Relaxed crystal structures

Er2AlSi2 (Immm), relaxed in PBE:
{"group": "Immm", "cell": {"a": 4.053, "b": 5.699, "c": 8.605}, "sites": [["Er", "4i", 0, 0, 0.2894], ["Al", "2b", 0, 0.5, 0.5], ["Si", "4g", 0, 0.2895, 0]]}

EuMgSi (Pnma), relaxed in PBE:
{"group": "Pnma", "cell": {"a": 7.528, "b": 4.465, "c": 8.45}, "sites": [["Eu", "4c", 0.0189, 0.25, 0.6821], ["Mg", "4c", 0.1459, 0.25, 0.0633], ["Si", "4c", 0.2734, 0.25, 0.3861]]}

ErCuSi (P63/mmc), relaxed in PBE:
{"group": "P6_3/mmc", "cell": {"a": 4.121, "c": 7.425}, "sites": [["Er", "2a", 0, 0, 0], ["Cu", "2c", "1/3", "2/3", 0.25], ["Si", "2d", "1/3", "2/3", 0.75]]}

Er3Cu4Si4 (Immm), relaxed in PBE:
{"group": "Immm", "cell": {"a": 13.608, "b": 6.526, "c": 4.106}, "sites": [["Er", "2d", 0.5, 0, 0.5], ["Er", "4e", 0.1292, 0, 0], ["Cu", "8n", 0.331, 0.1913, 0], ["Si", "4f", 0.2165, 0.5, 0], ["Si", "4h", 0, 0.1855, 0.5]]}

NdCuSi (P63/mmc), relaxed in PBE:
{"group": "P6_3/mmc", "cell": {"a": 4.189, "c": 8.062}, "sites": [["Nd", "2a", 0, 0, 0], ["Cu", "2c", "1/3", "2/3", 0.25], ["Si", "2d", "1/3", "2/3", 0.75]]}
